Relaxed structures: NaNbO3/NaSbO3 on CaTiO3(001)

Each layer is strained to the substrate's lattice, and an alloy is one ordered cell. In a superlattice, the layers' middles were held while the interfaces relaxed.

Bulk NaNbO3, strained in its (001) plane, started from a⁻a⁻c⁺ tilts (NaNbO3), relaxed in r2SCAN:
{"group": "Pnma", "cell": {"a": 5.401, "b": 7.839, "c": 5.401}, "sites": [["Na", "4c", 0.0273, 0.75, 0.5004], ["Nb", "4a", 0, 0, 0], ["O", "4c", 0.0163, 0.25, 0.0632], ["O", "8d", 0.1975, 0.0325, 0.697]]}

Bulk NaNbO3, strained in its (001) plane, started from a⁻a⁻c⁻ tilts (NaNbO3), relaxed in r2SCAN:
{"group": "C2/c", "cell": {"a": 9.54, "b": 5.401, "c": 5.401, "beta": 123.9}, "sites": [["Na", "4e", 0, 0.2404, 0.75], ["Nb", "4d", 0.25, 0.25, 0.5], ["O", "4e", 0, 0.2102, 0.25], ["O", "8f", 0.2315, 0.4418, 0.7899]]}

A superlattice of the two layers (24 Na, 11 Nb, 72 O and 13 Sb atoms), relaxed in r2SCAN:
120
Lattice="5.401 0 0 0 5.401 0 0 0 46.564" pbc="T T T"
Nb 0 0.011 0.021
Sb 2.703 2.711 0.023
O 3.793 1.111 0.323
O 4.305 3.806 0.323
O 0.365 0.098 1.97
Na 5.372 2.523 1.988
O 2.316 2.808 1.965
Na 2.727 5.228 1.984
O 3.783 1.106 3.66
O 4.324 3.805 3.666
Nb 2.677 2.635 3.915
Nb 0.032 5.336 3.921
O 1.047 1.669 4.184
O 1.658 4.371 4.185
Na 2.724 0.127 5.899
O 3.036 2.618 5.875
Na 5.378 2.823 5.897
O 5.063 5.323 5.883
O 1.064 1.634 7.585
O 1.637 4.334 7.585
Nb 0 0 7.839
Nb 2.7 2.7 7.839
O 3.764 1.067 8.094
O 4.337 3.767 8.094
O 0.342 0.088 9.799
Na 0.002 2.553 9.799
O 2.359 2.788 9.799
Na 2.699 5.254 9.799
O 3.764 1.067 11.504
O 4.337 3.767 11.504
Nb 0 0 11.759
Nb 2.7 2.7 11.759
O 1.064 1.634 12.013
O 1.637 4.334 12.013
Na 2.702 0.147 13.718
O 3.042 2.613 13.718
Na 5.399 2.848 13.718
O 5.059 5.313 13.718
O 1.048 1.663 15.427
O 1.648 4.361 15.425
Nb 2.688 2.646 15.682
Nb 0.021 5.349 15.68
O 3.77 1.09 15.933
O 4.325 3.794 15.935
O 0.341 0.094 17.638
Na 0.01 2.555 17.613
O 2.357 2.792 17.639
Na 2.692 5.254 17.612
O 3.749 1.04 19.32
O 4.354 3.74 19.319
Nb 5.374 0.07 19.597
Nb 2.729 2.771 19.596
O 1.085 1.596 19.848
O 1.617 4.297 19.848
Na 2.663 0.196 21.513
O 3.098 2.601 21.546
Na 0.038 2.895 21.512
O 5.005 5.299 21.546
O 1.08 1.607 23.129
O 1.623 4.308 23.132
Sb 2.701 2.693 23.481
Sb 0.001 5.393 23.481
O 3.78 1.08 23.811
O 4.323 3.78 23.813
O 0.467 0.123 25.403
Na 5.366 2.49 25.401
O 2.234 2.822 25.404
Na 2.737 5.191 25.401
O 3.785 1.091 26.984
O 4.317 3.791 26.984
Sb 2.701 2.698 27.328
Sb 0 5.399 27.328
O 1.085 1.605 27.67
O 1.616 4.305 27.67
Na 2.664 0.205 29.251
O 3.168 2.574 29.251
Na 0.036 2.905 29.251
O 4.934 5.274 29.251
O 1.085 1.607 30.833
O 1.616 4.308 30.833
Sb 0 0 31.175
Sb 2.7 2.7 31.175
O 3.785 1.093 31.518
O 4.316 3.794 31.518
O 0.467 0.125 33.099
Na 5.365 2.495 33.099
O 2.234 2.826 33.099
Na 2.737 5.195 33.099
O 3.785 1.093 34.68
O 4.316 3.794 34.68
Sb 0 0 35.023
Sb 2.7 2.7 35.023
O 1.085 1.607 35.365
O 1.616 4.308 35.365
Na 2.664 0.206 36.946
O 3.167 2.575 36.946
Na 0.036 2.906 36.946
O 4.934 5.276 36.946
O 1.085 1.607 38.528
O 1.616 4.308 38.527
Sb 0 0 38.869
Sb 2.701 2.701 38.872
O 3.786 1.093 39.213
O 4.317 3.794 39.213
O 0.468 0.124 40.793
Na 5.366 2.495 40.797
O 2.235 2.828 40.795
Na 2.737 5.195 40.796
O 3.782 1.09 42.381
O 4.319 3.789 42.385
Sb 2.701 2.699 42.722
Sb 0.001 5.4 42.713
O 1.083 1.611 43.059
O 1.619 4.309 43.068
O 5.004 5.314 44.642
Na 2.683 0.187 44.666
O 3.154 2.585 44.651
Na 0.037 2.89 44.664
O 1.104 1.609 46.305
O 1.608 4.307 46.303
